Relaxed crystal structures

TlBiO2 (C2/c), relaxed in r2SCAN+rVV10:
{"group": "C2/c", "cell": {"a": 7.552, "b": 10.104, "c": 5.611, "beta": 130.25}, "sites": [["Tl", "4e", 0, 0.6412, 0.25], ["Bi", "4e", 0, 0.099, 0.25], ["O", "8f", 0.2283, 0.9847, 0.2302]]}

TlBiO2 (Pmc21), relaxed in r2SCAN+rVV10:
{"group": "Pmc2_1", "cell": {"a": 4.386, "b": 6.147, "c": 5.827}, "sites": [["Bi", "2a", 0, 0.2129, 0], ["O", "2a", 0, 0.9022, 0.1538], ["Tl", "2b", 0.5, 0.7485, 0.0102], ["O", "2b", 0.5, 0.1423, 0.9438]]}

TlBiO2 (P21/m), relaxed in r2SCAN+rVV10:
{"group": "P2_1/m", "cell": {"a": 4.964, "b": 4.297, "c": 7.517, "beta": 91.96}, "sites": [["Tl", "2e", 0.2353, 0.25, 0.3776], ["Bi", "2e", 0.2751, 0.25, 0.8781], ["O", "2e", 0.4968, 0.25, 0.652], ["O", "2e", 0.5932, 0.25, 0.0801]]}

TlTaN2 (I-42d), relaxed in r2SCAN+rVV10:
{"group": "I-42d", "cell": {"a": 5.856, "c": 8.675}, "sites": [["Ta", "4a", 0, 0, 0], ["Tl", "4b", 0, 0, 0.5], ["N", "8d", 0.1075, 0.25, 0.125]]}

TlBiO2 (P21/m), relaxed in r2SCAN+rVV10:
{"group": "P2_1/m", "cell": {"a": 6.363, "b": 4.317, "c": 7.71, "beta": 128.88}, "sites": [["Tl", "2e", 0.2505, 0.25, 0.2451], ["Bi", "2e", 0.2685, 0.25, 0.7743], ["O", "2e", 0.4653, 0.25, 0.6435], ["O", "2e", 0.6037, 0.25, 0.1234]]}

TlBiO2 (P21/m), relaxed in r2SCAN:
{"group": "P2_1/m", "cell": {"a": 5.207, "b": 4.31, "c": 7.601, "beta": 92.23}, "sites": [["Tl", "2e", 0.2463, 0.25, 0.3781], ["Bi", "2e", 0.286, 0.25, 0.879], ["O", "2e", 0.4925, 0.25, 0.6539], ["O", "2e", 0.5917, 0.25, 0.0774]]}

TlBiO2 (P21/m), relaxed in PBEsol:
{"group": "P2_1/m", "cell": {"a": 4.99, "b": 4.308, "c": 7.562, "beta": 92.12}, "sites": [["Tl", "2e", 0.2379, 0.25, 0.3776], ["Bi", "2e", 0.2769, 0.25, 0.8771], ["O", "2e", 0.4978, 0.25, 0.6513], ["O", "2e", 0.595, 0.25, 0.079]]}

TlBiO2 (I-4), relaxed in PBEsol:
{"group": "I-4", "cell": {"a": 10.297, "c": 7.127}, "sites": [["Bi", "8g", 0.1007, 0.2066, 0.9065], ["Tl", "8g", 0.0506, 0.3181, 0.4251], ["O", "8g", 0.0456, 0.3554, 0.0863], ["O", "8g", 0.9114, 0.1414, 0.861]]}

TlBiO2 (I-4m2), relaxed in PBEsol:
{"group": "I-4m2", "cell": {"a": 8.085, "c": 10.047}, "sites": [["Tl", "8i", 0.2323, 0, 0.1383], ["Bi", "8i", 0.2525, 0, 0.6062], ["O", "2a", 0, 0, 0], ["O", "2b", 0, 0, 0.5], ["O", "4f", 0, 0.5, 0.0259], ["O", "8g", 0.2706, 0.2706, 0]]}

TlBiO2 (I-4), relaxed in r2SCAN+rVV10:
{"group": "I-4", "cell": {"a": 7.22, "c": 11.77}, "sites": [["Bi", "8g", 0.2622, -0.0152, 0.1032], ["Tl", "8g", 0.2602, 0.4814, 0.1336], ["O", "8g", 0.4659, 0.194, 1.0719], ["O", "8g", 0.0584, 0.2186, 0.0709]]}

TlBiO2 (P-4), relaxed in r2SCAN+rVV10:
{"group": "P-4", "cell": {"a": 7.211, "c": 5.985}, "sites": [["Bi", "4h", 0.2636, 0.9839, 0.2011], ["Tl", "4h", 0.2602, 0.4803, 0.265], ["O", "4h", 0.4657, 0.1939, 0.1344], ["O", "4h", 0.0574, 0.2167, 0.1417]]}
